Relaxed structures from a DFT study of an adlayer of NH3 on Mo(110)

They can include metastable forms and reference structures, such as a clean host or a free molecule. Learned potentials proposed many of the starting structures, and made any amorphous part.

A slab (H24Mo64N8), relaxed in rev-vdW-DF2 with the first 32 atoms held:
96
Lattice="10.9074 0 0 -3.6358 10.2836 0 0 0 22.5" pbc="T T F"
Mo 0 0 6
Mo 2.727 0 6
Mo 5.454 0 6
Mo 8.181 0 6
Mo -0.909 2.571 6
Mo 1.818 2.571 6
Mo 4.545 2.571 6
Mo 7.272 2.571 6
Mo -1.818 5.142 6
Mo 0.909 5.142 6
Mo 3.636 5.142 6
Mo 6.363 5.142 6
Mo -2.727 7.713 6
Mo 0 7.713 6
Mo 2.727 7.713 6
Mo 5.454 7.713 6
Mo 0.909 1.285 8.226
Mo 3.636 1.285 8.226
Mo 6.363 1.285 8.226
Mo 9.089 1.285 8.226
Mo 0 3.856 8.226
Mo 2.727 3.856 8.226
Mo 5.454 3.856 8.226
Mo 8.181 3.856 8.226
Mo -0.909 6.427 8.226
Mo 1.818 6.427 8.226
Mo 4.545 6.427 8.226
Mo 7.272 6.427 8.226
Mo -1.818 8.998 8.226
Mo 0.909 8.998 8.226
Mo 3.636 8.998 8.226
Mo 6.363 8.998 8.226
Mo 1.816 2.573 10.448
Mo 3.627 5.137 10.449
Mo 6.365 5.143 10.449
Mo 2.725 0.002 10.464
Mo 10.899 0.013 10.46
Mo -0.899 2.556 10.462
Mo 4.536 2.588 10.455
Mo 7.285 2.558 10.459
Mo 0.906 5.142 10.468
Mo 9.081 5.154 10.464
Mo -2.717 7.702 10.454
Mo 0 7.714 10.452
Mo 2.718 7.73 10.459
Mo 5.454 7.71 10.466
Mo 1.828 10.272 10.457
Mo 4.547 10.279 10.452
Mo 3.653 1.307 12.549
Mo 6.358 1.308 12.564
Mo 0.007 3.843 12.568
Mo 5.457 3.858 12.591
Mo 8.173 3.851 12.572
Mo 1.83 6.425 12.563
Mo 4.527 6.418 12.563
Mo -1.832 8.983 12.557
Mo 6.376 8.993 12.563
Mo 0.901 1.302 12.697
Mo 9.11 1.265 12.698
Mo 2.735 3.872 12.713
Mo -0.94 6.443 12.691
Mo 7.269 6.4 12.708
Mo 0.916 8.99 12.689
Mo 3.629 9.017 12.698
N 1.138 1.14 15.012
N 8.949 1.462 15.005
N 2.884 4.003 15.037
N -0.737 6.186 15.005
N 7.037 6.368 15.02
N 3.793 8.954 15.025
N 0.756 9.086 15.01
H 2.147 1.186 15.201
H 9.325 2.403 15.193
H 3.211 4.966 15.195
H -1.115 5.248 15.207
H 0.264 6.163 15.233
H 6.028 6.273 15.19
H 4.802 8.927 15.214
H -0.248 9.097 15.221
H 0.806 0.205 15.294
H 5.626 1.965 15.295
H 3.404 8.055 15.337
H 1.165 9.968 15.337
H 7.985 1.435 15.365
H 3.58 3.353 15.422
H 7.5 5.555 15.448
H 7.365 7.245 15.447
H 9.5 0.767 15.522
H 1.984 3.881 15.515
H 1.191 8.3 15.51
H 0.666 1.869 15.564
H -1.206 6.888 15.595
H 3.376 9.733 15.555
N 6.016 1.695 16.221
H 6.42 2.557 16.608
H 5.225 1.454 16.83

A slab (H24Mo64N8), relaxed in rev-vdW-DF2 with the first 32 atoms held:
96
Lattice="10.9074 0 0 -3.6358 10.2836 0 0 0 22.5" pbc="T T F"
Mo 0 0 6
Mo 2.727 0 6
Mo 5.454 0 6
Mo 8.181 0 6
Mo -0.909 2.571 6
Mo 1.818 2.571 6
Mo 4.545 2.571 6
Mo 7.272 2.571 6
Mo -1.818 5.142 6
Mo 0.909 5.142 6
Mo 3.636 5.142 6
Mo 6.363 5.142 6
Mo -2.727 7.713 6
Mo 0 7.713 6
Mo 2.727 7.713 6
Mo 5.454 7.713 6
Mo 0.909 1.285 8.226
Mo 3.636 1.285 8.226
Mo 6.363 1.285 8.226
Mo 9.089 1.285 8.226
Mo 0 3.856 8.226
Mo 2.727 3.856 8.226
Mo 5.454 3.856 8.226
Mo 8.181 3.856 8.226
Mo -0.909 6.427 8.226
Mo 1.818 6.427 8.226
Mo 4.545 6.427 8.226
Mo 7.272 6.427 8.226
Mo -1.818 8.998 8.226
Mo 0.909 8.998 8.226
Mo 3.636 8.998 8.226
Mo 6.363 8.998 8.226
Mo 2.727 0 10.453
Mo 8.181 0 10.453
Mo 10.905 0.001 10.46
Mo -0.909 2.571 10.453
Mo 1.82 2.57 10.46
Mo 4.545 2.571 10.453
Mo 7.27 2.572 10.46
Mo -1.816 5.14 10.46
Mo 0.909 5.142 10.453
Mo 3.634 5.144 10.46
Mo 6.363 5.142 10.453
Mo -2.727 7.713 10.453
Mo -0.002 7.714 10.46
Mo 2.727 7.713 10.453
Mo 5.456 7.711 10.46
Mo 1.82 10.282 10.46
Mo 0.909 1.285 12.548
Mo 6.362 1.285 12.548
Mo 2.727 3.857 12.548
Mo 8.181 3.856 12.548
Mo -0.909 6.427 12.548
Mo 4.545 6.427 12.549
Mo 0.909 8.998 12.548
Mo 6.362 8.998 12.548
Mo 3.666 1.264 12.71
Mo 9.059 1.307 12.709
Mo 0.03 3.835 12.71
Mo 5.423 3.878 12.71
Mo 1.787 6.449 12.71
Mo 7.302 6.406 12.71
Mo -1.848 9.02 12.71
Mo 3.666 8.977 12.71
N 9.432 1.044 15.014
N 3.297 1.529 15.015
N 5.797 3.616 15.015
N -0.342 4.099 15.015
N 2.16 6.187 15.014
N 6.932 6.67 15.015
N -1.476 8.758 15.015
N 3.293 9.242 15.015
H 9.433 0.034 15.209
H 2.345 1.193 15.211
H 10.384 1.382 15.206
H 3.297 2.54 15.205
H 5.802 2.606 15.21
H -1.295 3.764 15.209
H 6.748 3.957 15.205
H -0.341 5.109 15.207
H 2.16 5.177 15.21
H 5.98 6.333 15.21
H 3.112 6.525 15.206
H -1.472 7.749 15.211
H 6.932 7.68 15.206
H 2.34 8.908 15.209
H -0.524 9.1 15.206
H 3.296 10.253 15.205
H 3.967 1.057 15.638
H 8.763 1.517 15.637
H 0.326 3.626 15.638
H 5.128 4.088 15.639
H 7.603 6.199 15.638
H 1.491 6.661 15.637
H 3.962 8.769 15.638
H -2.146 9.231 15.638

A slab (H24Mo64N8), relaxed in rev-vdW-DF2 with the first 32 atoms held:
96
Lattice="10.9074 0 0 -3.6358 10.2836 0 0 0 22.5" pbc="T T F"
Mo 0 0 6
Mo 2.727 0 6
Mo 5.454 0 6
Mo 8.181 0 6
Mo -0.909 2.571 6
Mo 1.818 2.571 6
Mo 4.545 2.571 6
Mo 7.272 2.571 6
Mo -1.818 5.142 6
Mo 0.909 5.142 6
Mo 3.636 5.142 6
Mo 6.363 5.142 6
Mo -2.727 7.713 6
Mo 0 7.713 6
Mo 2.727 7.713 6
Mo 5.454 7.713 6
Mo 0.909 1.285 8.226
Mo 3.636 1.285 8.226
Mo 6.363 1.285 8.226
Mo 9.089 1.285 8.226
Mo 0 3.856 8.226
Mo 2.727 3.856 8.226
Mo 5.454 3.856 8.226
Mo 8.181 3.856 8.226
Mo -0.909 6.427 8.226
Mo 1.818 6.427 8.226
Mo 4.545 6.427 8.226
Mo 7.272 6.427 8.226
Mo -1.818 8.998 8.226
Mo 0.909 8.998 8.226
Mo 3.636 8.998 8.226
Mo 6.363 8.998 8.226
Mo 0.001 0.008 10.439
Mo 1.815 2.562 10.44
Mo 0.914 5.15 10.449
Mo 8.175 7.703 10.45
Mo 8.16 0.008 10.464
Mo -0.909 2.574 10.463
Mo 4.567 2.564 10.462
Mo 7.262 2.582 10.463
Mo 3.632 5.138 10.457
Mo 6.373 5.133 10.457
Mo 9.072 5.148 10.468
Mo 0.019 7.707 10.466
Mo 2.716 7.723 10.457
Mo 5.455 7.716 10.459
Mo -0.909 10.28 10.463
Mo 1.83 10.274 10.469
Mo 4.548 6.434 12.528
Mo 3.603 1.29 12.551
Mo 9.105 1.275 12.563
Mo 2.712 3.824 12.555
Mo 0.028 3.853 12.563
Mo -0.903 6.424 12.568
Mo -1.838 8.997 12.558
Mo 6.387 9.021 12.554
Mo 0.892 1.291 12.738
Mo 6.372 1.282 12.685
Mo 5.47 3.85 12.674
Mo 8.156 3.886 12.679
Mo 1.811 6.398 12.705
Mo 7.272 6.463 12.709
Mo 0.93 8.966 12.687
Mo 3.624 9.013 12.684
N 6.141 1.266 14.989
N 8.582 3.752 14.993
N 5.062 4.122 14.985
N 1.728 6.095 15.029
N 7.51 6.699 15.037
H 4.706 7.971 14.964
N 4.146 8.838 15.009
N 0.5 9.016 15.01
N 0.962 1.263 15.059
H -1.473 4.329 15.103
H 1.85 5.078 15.136
H 4.82 5.122 15.058
H -0.285 8.342 15.058
H 5.182 1.564 15.212
H 8.849 2.778 15.189
H 4.205 3.587 15.205
H 7.41 7.716 15.158
H 4.8 9.606 15.23
H 6.243 0.296 15.295
H 8.482 6.473 15.296
H 0.115 9.932 15.275
H 0.914 0.293 15.391
H 1.847 1.694 15.355
H 0.78 6.306 15.372
H 0.181 1.791 15.463
H 6.807 1.839 15.52
H 2.429 6.57 15.613
H 5.776 3.91 15.7
H 7.89 4.057 15.697
H 6.861 6.229 15.684
H 1.211 8.741 15.706
H 3.471 8.73 15.786

A slab (H30Mo64N10), relaxed in rev-vdW-DF2 with the first 32 atoms held:
104
Lattice="10.9074 0 0 -3.6358 10.2836 0 0 0 22.5" pbc="T T F"
Mo 0 0 6
Mo 2.727 0 6
Mo 5.454 0 6
Mo 8.181 0 6
Mo -0.909 2.571 6
Mo 1.818 2.571 6
Mo 4.545 2.571 6
Mo 7.272 2.571 6
Mo -1.818 5.142 6
Mo 0.909 5.142 6
Mo 3.636 5.142 6
Mo 6.363 5.142 6
Mo -2.727 7.713 6
Mo 0 7.713 6
Mo 2.727 7.713 6
Mo 5.454 7.713 6
Mo 0.909 1.285 8.226
Mo 3.636 1.285 8.226
Mo 6.363 1.285 8.226
Mo 9.089 1.285 8.226
Mo 0 3.856 8.226
Mo 2.727 3.856 8.226
Mo 5.454 3.856 8.226
Mo 8.181 3.856 8.226
Mo -0.909 6.427 8.226
Mo 1.818 6.427 8.226
Mo 4.545 6.427 8.226
Mo 7.272 6.427 8.226
Mo -1.818 8.998 8.226
Mo 0.909 8.998 8.226
Mo 3.636 8.998 8.226
Mo 6.363 8.998 8.226
Mo 2.71 0.005 10.447
Mo 1.816 2.575 10.442
Mo 6.36 5.141 10.447
Mo 2.732 7.714 10.449
Mo 8.162 0.003 10.461
Mo 10.895 0.017 10.46
Mo -0.902 2.556 10.463
Mo 4.55 2.576 10.465
Mo 7.274 2.568 10.467
Mo 0.91 5.147 10.469
Mo 3.628 5.134 10.466
Mo 9.082 5.154 10.462
Mo -2.719 7.696 10.459
Mo 0.021 7.709 10.452
Mo 5.456 7.715 10.459
Mo 1.833 10.271 10.461
Mo 3.6 1.249 12.527
Mo 8.181 3.89 12.545
Mo 4.563 6.45 12.534
Mo 6.359 9.029 12.549
Mo 0.001 3.815 12.553
Mo -1.791 8.975 12.567
Mo 0.889 8.992 12.568
Mo 0.892 1.286 12.694
Mo 6.364 1.264 12.655
Mo 9.096 1.294 12.701
Mo 2.726 3.827 12.681
Mo 5.455 3.888 12.674
Mo -0.92 6.419 12.692
Mo 1.82 6.434 12.679
Mo 7.281 6.442 12.696
Mo 3.635 8.985 12.704
N 5.885 1.226 14.943
H 5.08 1.863 14.934
N 1.075 0.798 15.009
N 9.143 1.787 15.036
H 9.953 2.431 14.997
N 2.631 3.605 15.024
N 5.616 4.205 15.05
N -0.96 5.944 14.97
N 1.984 6.546 15
H 0.398 0.029 15.129
H 2.014 0.383 15.104
H 6.642 4.27 15.137
H 5.238 5.161 15.134
H -1.864 5.466 15.077
H 3.004 6.471 15.124
N 7.19 6.95 15.062
H 6.254 7.372 15.123
H 7.867 7.726 15.135
N 3.788 9.021 15.062
H 5.509 0.296 15.152
H 2.999 2.671 15.245
H 1.613 3.583 15.192
H -0.256 5.223 15.174
H 4.389 9.833 15.233
H 8.339 2.39 15.254
H 4.333 8.189 15.311
H 1.686 7.463 15.357
H 1.543 5.828 15.586
H -0.887 6.718 15.648
H 0.07 9.076 15.552
H 6.53 1.51 15.697
H 3.071 4.284 15.657
H 2.96 9.058 15.674
H 9.284 1.119 15.812
H 0.939 1.492 15.759
H 5.251 3.641 15.832
H 7.305 6.314 15.866
N 0.646 9.054 16.418
H 0.491 9.957 16.885
H 0.236 8.346 17.041
